Relaxed point defects in Ga4SnSb2Te (I-42m)

Each is one defect in a periodic cell, named by the atoms that it adds and removes. Nearby atoms may have rearranged, and its site needn't be the most stable one. Unless it was free, the lattice is the bulk crystal's, which may come from another functional.

Sb in place of one Sn atom (Ga64Sb33Sn15Te16, charge +1), relaxed in r2SCAN+rVV10:
128
Lattice="12.2619 12.2619 0 -12.2619 12.2619 0 0 12.2619 12.3203" pbc="T T T"
Sn -6.132 6.139 0.002
Sn 0 6.148 -0.001
Sn 6.131 6.137 0.001
Te -3.063 9.186 0.003
Sn -6.118 12.267 0
Sn 0 12.268 0.001
Sn 6.119 12.266 0.001
Te -3.065 15.318 0.001
Te 3.067 15.317 -0.001
Te 9.195 15.32 0.011
Sn 0.002 18.383 0
Te 3.064 21.454 0.006
Sb -0.002 24.523 0.004
Ga 4.651 16.918 1.549
Ga -1.48 4.676 1.552
Ga -4.658 7.611 1.56
Ga 1.474 7.612 1.563
Ga -7.593 10.789 1.551
Ga -1.477 10.788 1.553
Ga 4.646 10.782 1.554
Ga -4.651 13.739 1.565
Ga 1.475 13.736 1.559
Ga 7.587 13.739 1.559
Ga -10.755 13.775 1.593
Ga -7.604 16.923 1.572
Ga -1.479 16.91 1.557
Ga -4.659 19.862 1.578
Ga 1.476 19.852 1.555
Ga -1.514 23.013 1.594
Sb -3.069 6.142 3.086
Sb 3.065 6.144 3.082
Sb -6.129 9.204 3.086
Sb -0.001 9.205 3.08
Sb 6.121 9.199 3.08
Sb -3.059 12.268 3.081
Sb 3.065 12.265 3.079
Sb 9.189 12.284 3.085
Sb -6.126 15.331 3.083
Sb 0.001 15.328 3.079
Sb 6.126 15.338 3.083
Sb 12.241 15.338 3.081
Sb -3.064 18.387 3.084
Sb 3.069 18.396 3.084
Sb 0.018 21.455 3.08
Sb 3.067 24.51 3.079
Ga -1.579 7.723 4.606
Ga -4.536 10.681 4.599
Ga 1.592 10.673 4.596
Ga 4.545 13.845 4.603
Ga -7.717 13.858 4.604
Ga -1.585 13.852 4.605
Ga -10.661 16.807 4.596
Ga -4.54 16.8 4.608
Ga 1.586 16.802 4.595
Ga 7.722 16.805 4.6
Ga -7.717 19.981 4.615
Ga -1.597 19.978 4.605
Ga 4.545 19.984 4.606
Ga -4.544 22.919 4.596
Ga 1.59 22.934 4.613
Ga -1.586 26.114 4.622
Sn -3.067 9.2 6.158
Sn 3.063 9.206 6.159
Te 0.001 12.252 6.16
Sn -9.2 15.329 6.16
Sn -3.061 15.328 6.163
Sn 3.071 15.338 6.154
Sn 9.192 15.338 6.168
Te -6.13 18.381 6.16
Te 0 18.381 6.16
Te 6.132 18.385 6.16
Sn -3.062 21.465 6.162
Sn 3.07 21.461 6.166
Te -6.13 24.512 6.162
Te 0 24.515 6.161
Te 6.132 24.516 6.162
Te 0.002 30.645 6.164
Ga -1.588 10.672 7.712
Ga -4.545 13.86 7.72
Ga 1.587 13.852 7.699
Ga -7.72 16.8 7.713
Ga -1.601 16.804 7.728
Ga 4.541 16.805 7.72
Ga -10.662 19.983 7.718
Ga -4.544 19.981 7.707
Ga 1.58 19.986 7.716
Ga 7.718 19.984 7.715
Ga -7.718 22.919 7.727
Ga -1.592 22.935 7.724
Ga 4.539 22.94 7.725
Ga -4.544 26.11 7.719
Ga 1.587 26.115 7.717
Ga -1.584 29.063 7.727
Sb 3.071 12.285 9.24
Sb 0.02 15.334 9.243
Sb 6.135 15.337 9.241
Sb -9.194 18.391 9.236
Sb -3.066 18.406 9.24
Sb 3.068 18.402 9.235
Sb 9.193 18.396 9.238
Sb -6.122 21.46 9.243
Sb 0 21.467 9.243
Sb 6.13 21.461 9.241
Sb 12.246 21.456 9.247
Sb -3.065 24.529 9.242
Sb 3.059 24.529 9.241
Sb 9.194 24.511 9.245
Sb 0.002 27.591 9.246
Sb 6.126 27.593 9.243
Ga -1.508 13.774 10.732
Ga -7.603 19.866 10.746
Ga -10.749 23.018 10.732
Ga -4.656 16.924 10.751
Ga 1.481 16.934 10.77
Ga -1.476 19.875 10.757
Ga 4.656 19.869 10.762
Ga -4.644 23.044 10.766
Ga 1.478 23.049 10.769
Ga 7.596 23.047 10.773
Ga -7.588 26.001 10.764
Ga -1.475 25.999 10.762
Ga 4.65 26 10.756
Ga -4.649 29.18 10.772
Ga 1.486 29.173 10.763
Ga -1.474 32.111 10.766
Te 3.065 21.447 12.319
Te -9.194 27.58 12.312
Te -3.062 33.711 12.317

Te in place of one Sb atom (Ga64Sb31Sn16Te17, charge +1), relaxed in r2SCAN+rVV10:
128
Lattice="12.2619 12.2619 0 -12.2619 12.2619 0 0 12.2619 12.3203" pbc="T T T"
Sn -6.134 6.134 0
Te -3.064 9.185 0.002
Sn -6.128 12.267 -0.001
Sn 0.001 12.267 0.002
Te -3.066 15.317 0.002
Te 3.067 15.318 0.003
Te 9.193 15.315 0.001
Sn -0.001 18.396 0.001
Te -3.067 21.447 0.004
Ga -1.526 4.729 1.492
Ga -7.606 10.782 1.544
Ga -10.738 13.67 1.494
Ga -4.662 7.609 1.553
Ga 1.479 7.628 1.559
Ga -1.481 10.79 1.551
Ga 4.655 10.788 1.558
Ga -4.652 13.734 1.56
Ga 1.475 13.737 1.561
Ga 7.597 13.739 1.564
Ga -7.591 16.915 1.56
Ga -1.478 16.915 1.555
Ga 4.65 16.919 1.554
Ga -4.654 19.864 1.567
Ga 1.479 19.863 1.558
Ga -1.473 23.022 1.561
Sb 3.073 6.144 3.063
Sb -6.135 9.201 3.082
Sb 0.001 9.208 3.076
Sb 6.129 9.197 3.078
Sb -3.063 12.267 3.081
Sb 3.066 12.264 3.08
Sb 9.191 12.25 3.065
Sb -6.12 15.331 3.082
Sb -0.002 15.329 3.077
Sb 6.122 15.328 3.081
Te 12.259 15.321 3.078
Sb -3.063 18.392 3.082
Sb 3.066 18.395 3.083
Sb 9.185 18.404 3.102
Sb 0.003 21.448 3.084
Sb 3.074 24.52 3.097
Ga -1.582 7.737 4.602
Ga -4.54 10.675 4.593
Ga 1.593 10.675 4.6
Ga 4.541 13.843 4.609
Ga -7.697 13.851 4.603
Ga -1.586 13.852 4.605
Ga -4.535 16.804 4.606
Ga 1.586 16.801 4.595
Ga 7.697 16.806 4.598
Ga -7.716 19.986 4.617
Ga -1.588 19.972 4.609
Ga 4.538 19.985 4.604
Ga -4.548 22.927 4.608
Ga 1.587 22.92 4.598
Ga -10.605 16.85 4.661
Ga -1.663 26.068 4.672
Sn -3.07 9.205 6.161
Sn 3.063 9.205 6.163
Te -0.002 12.25 6.157
Sn -3.065 15.329 6.164
Sn 3.064 15.332 6.155
Sn 9.177 15.375 6.189
Te -6.132 18.381 6.16
Te 0.001 18.38 6.16
Te 6.125 18.39 6.162
Te 12.252 18.387 6.163
Sn -3.066 21.456 6.159
Sn 3.067 21.464 6.168
Te -6.133 24.512 6.162
Te 0.001 24.507 6.16
Te 6.131 24.511 6.159
Sn 3.075 27.552 6.184
Ga -1.589 10.672 7.719
Ga 1.588 13.847 7.705
Ga -4.55 13.853 7.712
Ga -7.724 16.811 7.722
Ga -1.592 16.806 7.719
Ga 4.539 16.798 7.717
Ga -10.668 19.988 7.723
Ga -4.548 19.982 7.715
Ga 1.58 19.98 7.711
Ga 7.719 19.984 7.714
Ga -7.72 22.93 7.727
Ga -1.603 22.924 7.729
Ga 4.54 22.936 7.727
Ga -4.548 26.102 7.72
Ga 1.573 26.101 7.737
Ga -1.584 29.074 7.747
Sb -3.072 12.265 9.232
Sb 3.063 12.267 9.236
Sb 0.002 15.33 9.23
Sb 6.133 15.335 9.241
Sb -3.068 18.395 9.237
Sb 3.07 18.4 9.231
Sb 9.19 18.405 9.249
Sb -6.13 21.459 9.243
Sb 0.002 21.458 9.245
Sb 6.135 21.465 9.243
Sb 12.259 21.465 9.247
Sb -3.067 24.526 9.245
Sb 6.126 27.592 9.24
Sb 3.062 30.658 9.244
Sb 3.064 24.523 9.25
Sb -0.002 27.59 9.253
Ga -1.485 13.748 10.736
Ga 1.487 16.909 10.742
Ga -4.659 16.923 10.759
Ga -7.605 19.869 10.758
Ga -1.487 19.869 10.757
Ga 4.658 19.868 10.756
Ga -10.775 23.049 10.763
Ga -4.654 23.043 10.766
Ga 1.475 23.045 10.771
Ga 7.613 23.049 10.767
Ga -7.601 25.99 10.751
Ga -1.479 25.995 10.767
Ga 4.654 26.002 10.763
Ga -4.652 29.177 10.772
Ga 1.482 29.177 10.772
Ga -1.473 32.131 10.764
Te 3.074 15.331 12.318
Sn 0.04 18.413 12.295
Sn 6.133 18.403 12.319
Te 3.075 21.451 12.318
Sn 6.132 24.527 12.318
Sn 12.221 24.514 12.297
Te 3.064 33.711 12.319

Sb in place of one Te atom (Ga64Sb33Sn16Te15, charge -1), relaxed in r2SCAN+rVV10:
128
Lattice="12.2619 12.2619 0 -12.2619 12.2619 0 0 12.2619 12.3203" pbc="T T T"
Sn -0.003 6.136 -0.001
Sn 6.13 6.134 0.001
Sn -6.133 12.264 0
Te -9.198 15.314 0.006
Te 9.198 15.318 0.002
Sn 0.004 18.399 -0.001
Te -3.066 21.447 0.002
Te 3.065 21.449 0.002
Sn -0.002 24.53 0.02
Ga -1.472 10.791 1.544
Ga -1.469 4.654 1.559
Ga -4.655 7.61 1.56
Ga 1.478 7.601 1.561
Ga -7.614 10.797 1.559
Ga 4.655 10.783 1.551
Ga -10.788 13.739 1.587
Ga -4.661 13.741 1.56
Ga 1.472 13.734 1.553
Ga 7.608 13.729 1.564
Ga -7.609 16.918 1.557
Ga -1.482 16.919 1.55
Ga 4.651 16.918 1.551
Ga -4.66 19.866 1.565
Ga 1.464 19.872 1.567
Ga -1.483 23.046 1.576
Sb -3.065 6.136 3.078
Sb -6.134 9.202 3.077
Sb 0.001 9.201 3.074
Sb 6.131 9.203 3.086
Sb -3.063 12.267 3.074
Sb 3.068 12.267 3.077
Sb 9.201 12.284 3.093
Sb -6.14 15.327 3.086
Sb -0.001 15.332 3.074
Sb 6.132 15.334 3.075
Sb 12.239 15.325 3.095
Sb -9.2 18.389 3.09
Sb -3.064 18.399 3.085
Sb 3.068 18.4 3.078
Sb 0.014 21.47 3.092
Sb 3.055 24.505 3.096
Ga -1.582 7.718 4.604
Ga -4.542 10.676 4.595
Ga 1.594 10.67 4.596
Ga -7.741 13.851 4.609
Ga -1.588 13.853 4.603
Ga 4.55 13.85 4.605
Ga -10.67 16.78 4.605
Ga -4.541 16.8 4.597
Ga 1.588 16.808 4.597
Ga 7.722 16.805 4.603
Ga -7.721 19.982 4.606
Ga -1.593 20.001 4.608
Ga 4.544 19.984 4.611
Ga -4.523 22.93 4.601
Ga 1.528 22.989 4.657
Ga -1.53 26.051 4.66
Sn 9.21 15.322 6.127
Sn 3.053 21.476 6.131
Sn -3.066 9.202 6.155
Sn 3.065 9.203 6.165
Te 0.001 12.251 6.158
Sn -3.065 15.333 6.164
Sn 3.064 15.333 6.155
Te -6.132 18.382 6.158
Te 0 18.39 6.159
Te 6.132 18.384 6.158
Sn -3.054 21.478 6.191
Te -6.125 24.516 6.16
Sb -0.001 24.522 6.164
Te 6.127 24.513 6.16
Sn 3.052 27.58 6.193
Te 0.001 30.643 6.159
Ga -1.594 10.67 7.722
Ga -4.549 13.849 7.713
Ga 1.588 13.854 7.715
Ga -7.721 16.801 7.713
Ga -1.587 16.808 7.721
Ga 4.541 16.801 7.72
Ga -10.68 19.981 7.715
Ga -4.544 19.983 7.705
Ga 1.592 20.002 7.714
Ga 7.721 19.982 7.713
Ga -7.72 22.94 7.723
Ga 4.523 22.927 7.719
Ga -1.531 22.99 7.668
Ga -4.522 26.119 7.711
Ga 1.53 26.051 7.662
Ga -1.591 29.043 7.716
Sb -0.001 9.201 9.246
Sb -3.068 12.267 9.242
Sb 3.062 12.268 9.246
Sb -6.13 15.334 9.244
Sb 0.001 15.331 9.245
Sb 6.137 15.329 9.235
Sb -9.196 18.397 9.237
Sb -3.068 18.4 9.24
Sb 3.063 18.398 9.234
Sb 9.2 18.39 9.231
Sb -6.128 21.464 9.24
Sb -0.015 21.469 9.231
Sb 6.131 21.462 9.235
Sb -3.059 24.508 9.225
Sb 3.061 24.544 9.228
Sb 0.023 27.587 9.227
Ga 1.485 23.044 10.746
Ga -1.477 26.002 10.734
Ga -1.471 13.733 10.766
Ga -4.649 16.917 10.768
Ga 1.484 16.918 10.769
Ga -7.608 19.872 10.756
Ga -1.466 19.871 10.753
Ga 4.659 19.865 10.755
Ga 7.608 23.043 10.767
Ga -10.789 23.053 10.776
Ga -4.65 23.059 10.76
Ga -7.603 26.005 10.76
Ga 4.654 25.991 10.753
Ga -4.652 29.181 10.764
Ga 1.47 29.178 10.759
Ga -1.479 32.126 10.759
Sn -6.132 18.401 12.319
Te 3.067 21.444 12.318
Te -3.065 21.451 12.315
Sn 0.002 24.531 12.3
Sn 6.131 24.532 12.319
Te -3.065 27.577 12.315
Te 3.066 27.582 12.314
